Relaxed structures: Fm-3m LaSe(100) on Fd-3m LiZn(100)

1 cell of LaSe(100) on 1 of LiZn(100), with [01-1] along [011]; the film is strained by −0.1% and −0.1% in the plane and +0.3% along its normal. The learned potential PET-MAD placed the film on the substrate, for up to three pairs of terminations. DFT then relaxed up to 6 Å on each side of the interface, with the rest of the substrate held and the rest of the film rigid, and the same atoms of each slab alone.

The interface (4 La, 8 Li, 4 Se and 8 Zn atoms), relaxed in r2SCAN+rVV10:
24
Lattice="4.2967 0 0 0 4.2967 0 0 0 36" pbc="T T F"
Li 2.146 0.003 6.535
Zn 4.291 2.149 6.975
Zn 4.295 0.001 8.276
Li 2.146 2.151 8.372
Zn 2.148 0.002 9.794
Li 0 2.149 9.876
Li 0.001 0 11.306
Zn 2.147 2.148 11.312
Zn 0 2.146 12.809
Li 2.15 4.296 12.792
Li 2.15 2.146 14.268
Zn 0.001 4.292 14.338
Li 0.004 2.141 15.78
Zn 2.149 4.293 15.857
Zn 2.155 2.144 17.075
Li 4.296 4.285 17.711
La 2.149 2.122 20.145
Se 0 4.271 20.265
Se 2.146 2.115 23.194
La 4.293 4.263 23.314
La 2.147 2.114 26.306
Se 4.295 4.263 26.261
La 4.294 4.268 29.163
Se 2.147 2.12 29.458

The strained slab of Fm-3m LaSe(100) alone (4 La and 4 Se atoms), relaxed in r2SCAN+rVV10:
8
Lattice="4.2967 0 0 0 4.2967 0 0 0 22.4" pbc="T T F"
Se 0.003 4.264 6.499
La 2.151 2.116 6.834
Se 2.152 2.113 9.729
La 0.004 4.261 9.667
La 2.153 2.111 12.733
Se 0.004 4.26 12.688
La 0.003 4.265 15.59
Se 2.153 2.116 15.885
